Relaxed structures from a DFT study of the gas-phase abstraction Ru(CH2CHCHCH2)(PhEt) + H → Ru(cyclo[C(CH2CH2)CHCHCHCHCH])(CH2CHCHCH2) + H2; PhEt: ethylbenzene

They can include metastable forms and fragments. Learned potentials proposed many of the starting structures.

The reactants' complex (12 C, 17 H and 1 Ru atoms, doublet), relaxed in ωB97X-D3(BJ):
30
pbc="F F F"
Ru -0.262 -0.084 0.873
C -2.384 -0.201 0.653
H -2.855 0.315 -0.19
H -2.732 -1.228 0.792
C -2.051 0.594 1.796
H -2.271 1.665 1.849
C -1.194 0.001 2.773
H -0.768 0.623 3.566
C -0.748 -1.337 2.527
H -1.47 -2.106 2.238
H 0.067 -1.711 3.156
C -0.193 -0.779 -3.164
H -0.264 -1.022 -4.235
H -0.249 -1.712 -2.583
H -1.07 -0.173 -2.888
C 1.113 -0.033 -2.86
H 1.162 0.89 -3.463
H 1.975 -0.653 -3.157
C 1.244 0.322 -1.401
C 0.37 1.325 -0.833
H -0.335 1.84 -1.489
C 0.629 1.868 0.461
H 0.158 2.802 0.774
C 1.475 1.144 1.343
H 1.676 1.5 2.355
C 2.009 -0.096 0.878
H 2.606 -0.703 1.56
C 2.081 -0.359 -0.543
H 2.7 -1.182 -0.911
H -0.42 -1.508 0.123
